Relaxed structures from a DFT study of cleavage through a sheet of Ru on Pt sites in the (111) plane of Pt (Fm-3m); 3.72 Ru per nm² or 1 per 4 primitive cells of the plane, neutral cell, cut between atomic planes 2.27 Å apart

They can include metastable forms, forms that only their symmetry keeps from distorting, and reference structures, such as a clean host or a free molecule. Many lattices were held, and may come from another functional. Learned potentials proposed many of the starting structures, and made any amorphous part.

A slab (27 Pt and 1 Ru atoms), relaxed in r2SCAN with the first 4 atoms held:
28
Lattice="5.5716 0 0 2.7858 4.8252 0 0 0 26.1" pbc="T T F"
Pt 1.395 0.808 13.074
Pt 4.181 0.808 13.074
Pt 2.788 3.22 13.074
Pt 5.574 3.22 13.074
Pt 1.391 0.81 6.233
Pt 4.177 0.809 6.228
Pt 2.783 3.223 6.228
Pt 5.571 3.223 6.228
Pt 2.784 1.613 8.539
Pt 5.571 1.613 8.539
Pt 4.178 4.027 8.539
Pt 6.964 4.026 8.541
Pt 2.786 0.004 10.812
Pt 5.571 0.004 10.812
Pt 4.179 2.417 10.797
Pt 6.964 2.418 10.812
Pt 2.79 1.609 15.335
Pt 5.578 1.609 15.336
Pt 4.184 4.024 15.335
Pt 6.97 4.022 15.378
Pt 0.015 0.004 17.63
Pt 2.788 0.004 17.629
Pt 1.401 2.405 17.63
Pt 4.187 2.412 17.593
Ru 1.404 0.803 19.741
Pt 4.188 0.805 19.907
Pt 2.797 3.215 19.908
Pt 5.58 3.215 19.907

A periodic cell of the crystal with a sheet of the guest (Pt27Ru), relaxed in r2SCAN with its height free:
{"group": "R-3m", "cell": {"a": 5.572, "c": 47.63}, "sites": [["Pt", "6c", 0, 0, 0.0721], ["Pt", "6c", 0, 0, 0.2144], ["Pt", "6c", 0, 0, 0.3573], ["Pt", "9d", 0, 0.5, 0.5], ["Pt", "18h", 0.0001, 0.5001, 0.3572], ["Pt", "18h", 0.0003, 0.5002, 0.0717], ["Pt", "18h", 0.0029, 0.5014, 0.2134], ["Ru", "3b", 0, 0, 0.5]]}
